Relaxed surfaces of Mg2Rh3Si (Cmmm)

Miller indices refer to the conventional cell with roughly a = 4.3 Å, b = 12.8 Å, c = 3.0 Å. A slab's termination, or an adsorbate's site, needn't be the most stable one. Unless it was free, the lattice is the bulk crystal's, which may come from another functional.

A (010) slab (4 Mg, 6 Rh and 2 Si atoms), relaxed in r2SCAN:
12
Lattice="2.9911 0 0 0 4.321 0 0 0 25.1205" pbc="T T F"
Mg 0 0 7.027
Rh 1.496 2.16 7.545
Rh 1.496 0 9.343
Si 0 2.16 9.403
Rh 1.496 2.16 11.317
Mg 0 0 11.525
Mg 0 2.16 13.596
Rh 1.496 0 13.803
Si 0 0 15.718
Rh 1.496 2.16 15.777
Rh 1.496 0 17.576
Mg 0 2.16 18.093

A (100) slab (10 Mg, 15 Rh and 5 Si atoms), relaxed in r2SCAN:
30
Lattice="2.9911 0 0 0 12.8001 0 0 0 22.9819" pbc="T T F"
Mg 0 4.168 6.99
Mg 0 8.633 6.99
Rh 1.496 1.801 7.171
Rh 1.496 10.999 7.171
Si 0 0 7.416
Rh 1.496 6.4 7.393
Mg 0 2.208 9.305
Rh 1.496 4.42 9.311
Si 0 6.4 9.348
Rh 1.496 8.38 9.311
Mg 0 10.592 9.305
Rh 1.496 0 9.442
Si 0 0 11.491
Rh 1.496 1.957 11.491
Mg 0 4.211 11.491
Rh 1.496 6.4 11.491
Mg 0 8.589 11.491
Rh 1.496 10.843 11.491
Rh 1.496 0 13.54
Si 0 6.4 13.634
Mg 0 2.208 13.677
Rh 1.496 4.42 13.671
Rh 1.496 8.38 13.671
Mg 0 10.592 13.677
Si 0 0 15.566
Rh 1.496 6.4 15.589
Rh 1.496 1.801 15.811
Rh 1.496 10.999 15.811
Mg 0 4.168 15.992
Mg 0 8.633 15.992

A (110) slab (8 Mg, 12 Rh and 4 Si atoms), relaxed in r2SCAN with the first 10 atoms held:
24
Lattice="2.9911 0 0 0 6.7549 0 0 0 30.0154" pbc="T T F"
Mg 0 6.753 11.964
Rh 1.496 4.594 12.693
Si 0 2.764 13.311
Rh 1.496 0.934 13.929
Mg 0 5.53 14.657
Rh 1.496 3.455 15.358
Mg 0 1.38 16.058
Rh 1.496 5.976 16.787
Si 0 4.146 17.405
Rh 1.496 2.316 18.023
Rh 1.496 0.87 7.497
Mg 0 5.383 7.73
Rh 1.496 3.297 8.622
Si 0 1.441 9.302
Rh 1.496 6.269 9.843
Mg 0 4.166 10.548
Rh 1.496 2.078 11.278
Mg 0 0.169 18.81
Rh 1.496 4.804 19.415
Mg 0 2.688 20.217
Rh 1.496 0.483 21.11
Si 0 5.39 21.325
Rh 1.496 3.746 22.117
Mg 0 1.678 22.995

A (131) slab (10 Mg, 15 Rh and 5 Si atoms), relaxed in r2SCAN:
30
Lattice="5.2552 0 0 -0.0739 7.3872 0 0 0 23.0644" pbc="T T F"
Mg 5.188 3.625 7.036
Mg 1.808 1.24 7.125
Rh 4.405 1.025 7.256
Rh 2.62 3.988 7.425
Rh 0.853 6.052 7.45
Si 3.699 6.143 7.441
Mg 3.538 2.411 9.318
Rh 2.631 7.229 9.331
Rh 0.92 2.644 9.433
Mg 0.083 0.067 9.463
Si 1.811 4.924 9.454
Rh 4.431 4.887 9.465
Mg 1.843 1.205 11.486
Si 0.074 3.703 11.532
Rh 2.702 3.703 11.532
Rh 0.935 5.988 11.46
Rh 4.468 1.417 11.605
Mg 3.56 6.2 11.579
Rh 0.972 2.518 13.599
Si 3.592 2.481 13.61
Rh 4.483 4.761 13.631
Mg 0.064 7.338 13.601
Rh 2.772 0.176 13.733
Mg 1.865 4.995 13.747
Si 1.704 1.262 15.623
Rh 4.55 1.353 15.615
Rh 2.783 3.417 15.639
Rh 0.999 6.38 15.808
Mg 3.595 6.165 15.939
Mg 0.215 3.781 16.029

A (010) slab (4 Mg, 6 Rh and 2 Si atoms), relaxed in RPBE:
12
Lattice="3.0363 0 0 0 4.4073 0 0 0 25.3329" pbc="T T F"
Mg 0 0 7.054
Rh 1.518 2.204 7.58
Rh 1.518 0 9.393
Si 0 2.204 9.453
Rh 1.518 2.204 11.375
Mg 0 0 11.624
Mg 0 2.204 13.709
Rh 1.518 0 13.958
Si 0 0 15.88
Rh 1.518 2.204 15.94
Rh 1.518 0 17.753
Mg 0 2.204 18.279

A (010) slab with O added as an adsorbate (16 Mg, 1 O, 24 Rh and 8 Si atoms), relaxed in RPBE with the first 24 atoms held:
49
Lattice="6.0727 4.4073 0 -6.0727 4.4073 0 0 0 25.3329" pbc="T T F"
Mg 0 0 5.804
Mg -3.036 4.407 5.804
Mg 0 4.407 5.804
Mg 3.036 4.407 5.804
Rh -1.518 2.204 6.33
Rh 1.518 2.204 6.33
Rh -1.518 6.611 6.33
Rh 1.518 6.611 6.33
Rh -4.555 4.407 8.143
Rh -1.518 4.407 8.143
Rh 1.518 4.407 8.143
Rh 4.555 4.407 8.143
Si -3.036 2.204 8.203
Si 0 2.204 8.203
Si 3.036 2.204 8.203
Si 0 6.611 8.203
Rh -1.518 2.204 10.125
Rh 1.518 2.204 10.125
Rh -1.518 6.611 10.125
Rh 1.518 6.611 10.125
Mg 0 0 10.374
Mg -3.036 4.407 10.374
Mg 0 4.407 10.374
Mg 3.036 4.407 10.374
Mg -0.009 2.189 12.469
Mg -3.027 6.597 12.469
Mg 0.003 6.595 12.456
Mg 3.033 6.595 12.456
Rh -4.555 4.388 12.673
Rh -1.526 4.382 12.713
Rh 1.518 4.384 12.741
Rh 4.562 4.382 12.713
Si 0.03 0.048 14.638
Si -3.067 4.455 14.638
Si -0.022 4.515 14.617
Si 3.059 4.515 14.617
Rh 1.518 2.093 14.691
Rh -1.559 2.173 14.711
Rh -1.477 6.581 14.711
Rh 1.518 6.628 14.708
Rh 1.518 4.288 16.428
Rh -1.495 4.338 16.478
Rh 4.531 4.338 16.478
Rh -4.555 4.335 16.558
Mg -0.001 2.12 17.006
Mg -3.035 6.527 17.006
Mg -0.029 6.497 17.223
Mg 3.065 6.497 17.223
O 1.518 7.318 18.057

A (010) slab with O added as an adsorbate (16 Mg, 1 O, 24 Rh and 8 Si atoms), relaxed in RPBE with the first 24 atoms held:
49
Lattice="6.0727 4.4073 0 -6.0727 4.4073 0 0 0 25.3329" pbc="T T F"
Mg 0 0 5.804
Mg -3.036 4.407 5.804
Mg 0 4.407 5.804
Mg 3.036 4.407 5.804
Rh -1.518 2.204 6.33
Rh 1.518 2.204 6.33
Rh -1.518 6.611 6.33
Rh 1.518 6.611 6.33
Rh -4.555 4.407 8.143
Rh -1.518 4.407 8.143
Rh 1.518 4.407 8.143
Rh 4.555 4.407 8.143
Si -3.036 2.204 8.203
Si 0 2.204 8.203
Si 3.036 2.204 8.203
Si 0 6.611 8.203
Rh -1.518 2.204 10.125
Rh 1.518 2.204 10.125
Rh -1.518 6.611 10.125
Rh 1.518 6.611 10.125
Mg 0 0 10.374
Mg -3.036 4.407 10.374
Mg 0 4.407 10.374
Mg 3.036 4.407 10.374
Mg -0.008 2.204 12.466
Mg -3.028 6.611 12.466
Mg 0.003 6.611 12.454
Mg 3.033 6.611 12.454
Rh -4.555 4.42 12.706
Rh -1.518 4.407 12.715
Rh 1.518 4.395 12.706
Rh 4.555 4.407 12.715
Si -6.053 4.406 14.63
Si -3.056 4.406 14.63
Si 0.02 4.409 14.63
Si 3.016 4.409 14.63
Rh -1.545 2.204 14.693
Rh 1.518 2.204 14.723
Rh -1.491 6.611 14.693
Rh 1.518 6.611 14.671
Rh -4.555 4.33 16.527
Rh -1.518 4.407 16.465
Rh 4.555 4.407 16.465
Rh 1.518 4.484 16.527
Mg 0.047 2.204 16.983
Mg 2.989 2.204 16.983
Mg -2.823 2.204 17.206
Mg -0.213 6.611 17.206
O 1.518 6.611 17.912

A (010) slab with CO added as an adsorbate (1 C, 16 Mg, 1 O, 24 Rh and 8 Si atoms), relaxed in RPBE with the first 24 atoms held:
50
Lattice="6.0727 4.4073 0 -6.0727 4.4073 0 0 0 25.3329" pbc="T T F"
Mg 0 0 5.804
Mg -3.036 4.407 5.804
Mg 0 4.407 5.804
Mg 3.036 4.407 5.804
Rh -1.518 2.204 6.33
Rh 1.518 2.204 6.33
Rh -1.518 6.611 6.33
Rh 1.518 6.611 6.33
Rh -4.555 4.407 8.143
Rh -1.518 4.407 8.143
Rh 1.518 4.407 8.143
Rh 4.555 4.407 8.143
Si -3.036 2.204 8.203
Si 0 2.204 8.203
Si 3.036 2.204 8.203
Si 0 6.611 8.203
Rh -1.518 2.204 10.125
Rh 1.518 2.204 10.125
Rh -1.518 6.611 10.125
Rh 1.518 6.611 10.125
Mg 0 0 10.374
Mg -3.036 4.407 10.374
Mg 0 4.407 10.374
Mg 3.036 4.407 10.374
Mg 0.005 2.211 12.471
Mg 3.032 2.211 12.471
Mg 0.004 6.602 12.469
Mg 3.032 6.602 12.469
Rh -4.555 4.405 12.623
Rh -1.544 4.406 12.687
Rh 4.58 4.406 12.687
Rh 1.518 4.406 12.852
Si -6.019 4.406 14.633
Si -3.09 4.406 14.633
Si -0.15 4.423 14.616
Si 3.186 4.423 14.616
Rh 1.518 2 14.746
Rh -1.518 2.203 14.709
Rh -1.518 6.61 14.709
Rh 1.518 6.805 14.743
Rh 1.518 4.399 16.271
Rh -1.569 4.402 16.511
Rh 4.606 4.402 16.511
Rh -4.555 4.4 16.896
Mg 0.007 2.244 17.067
Mg 3.029 2.244 17.067
Mg 0.008 6.558 17.065
Mg 3.028 6.558 17.065
C -4.555 4.396 18.756
O -4.555 4.396 19.929

A (010) slab with CO added as an adsorbate (1 C, 16 Mg, 1 O, 24 Rh and 8 Si atoms), relaxed in RPBE with the first 24 atoms held:
50
Lattice="6.0727 4.4073 0 -6.0727 4.4073 0 0 0 25.3329" pbc="T T F"
Mg 0 0 5.804
Mg -3.036 4.407 5.804
Mg 0 4.407 5.804
Mg 3.036 4.407 5.804
Rh -1.518 2.204 6.33
Rh 1.518 2.204 6.33
Rh -1.518 6.611 6.33
Rh 1.518 6.611 6.33
Rh -4.555 4.407 8.143
Rh -1.518 4.407 8.143
Rh 1.518 4.407 8.143
Rh 4.555 4.407 8.143
Si -3.036 2.204 8.203
Si 0 2.204 8.203
Si 3.036 2.204 8.203
Si 0 6.611 8.203
Rh -1.518 2.204 10.125
Rh 1.518 2.204 10.125
Rh -1.518 6.611 10.125
Rh 1.518 6.611 10.125
Mg 0 0 10.374
Mg -3.036 4.407 10.374
Mg 0 4.407 10.374
Mg 3.036 4.407 10.374
Mg 0.001 2.19 12.463
Mg -3.036 6.605 12.473
Mg 0 6.596 12.463
Mg 3.037 6.589 12.471
Rh -4.54 4.391 12.649
Rh -1.533 4.391 12.651
Rh 1.509 4.39 12.779
Rh 4.566 4.391 12.773
Si -5.963 4.398 14.614
Si -3.037 4.388 14.649
Si -0.111 4.398 14.617
Si 3.042 4.409 14.64
Rh 1.512 2.071 14.718
Rh -1.508 2.291 14.716
Rh -1.511 6.482 14.717
Rh 1.51 6.702 14.716
Rh 1.44 4.379 16.403
Rh 4.643 4.379 16.408
Rh -4.424 4.381 16.713
Rh -1.646 4.381 16.707
Mg 3.039 2.321 17.038
Mg 3.038 6.44 17.035
Mg 0.002 2.178 17.1
Mg 0.003 6.581 17.1
C -3.028 4.383 18.23
O -3.029 4.387 19.426

A (010) slab (16 Mg, 24 Rh and 8 Si atoms), relaxed in RPBE with the first 24 atoms held:
48
Lattice="6.0727 4.4073 0 -6.0727 4.4073 0 0 0 25.3329" pbc="T T F"
Mg 0 0 5.804
Mg -3.036 4.407 5.804
Mg 0 4.407 5.804
Mg 3.036 4.407 5.804
Rh -1.518 2.204 6.33
Rh 1.518 2.204 6.33
Rh -1.518 6.611 6.33
Rh 1.518 6.611 6.33
Rh -4.555 4.407 8.143
Rh -1.518 4.407 8.143
Rh 1.518 4.407 8.143
Rh 4.555 4.407 8.143
Si -3.036 2.204 8.203
Si 0 2.204 8.203
Si 3.036 2.204 8.203
Si 0 6.611 8.203
Rh -1.518 2.204 10.125
Rh 1.518 2.204 10.125
Rh -1.518 6.611 10.125
Rh 1.518 6.611 10.125
Mg 0 0 10.374
Mg -3.036 4.407 10.374
Mg 0 4.407 10.374
Mg 3.036 4.407 10.374
Mg -3.036 2.203 12.461
Mg 0 2.203 12.461
Mg 3.036 2.203 12.461
Mg 0 6.611 12.461
Rh -4.555 4.407 12.709
Rh -1.518 4.407 12.711
Rh 1.518 4.407 12.713
Rh 4.554 4.407 12.711
Si 0.001 0.004 14.628
Si -3.037 4.411 14.628
Si -0.003 4.413 14.63
Si 3.039 4.413 14.63
Rh -1.519 2.203 14.699
Rh 1.518 2.203 14.698
Rh -1.518 6.61 14.699
Rh 1.518 6.611 14.698
Rh -4.555 4.405 16.505
Rh -1.521 4.405 16.504
Rh 1.518 4.405 16.501
Rh 4.557 4.405 16.504
Mg 0 2.204 17.042
Mg 3.036 2.204 17.042
Mg 0 6.606 17.043
Mg 3.036 6.606 17.043
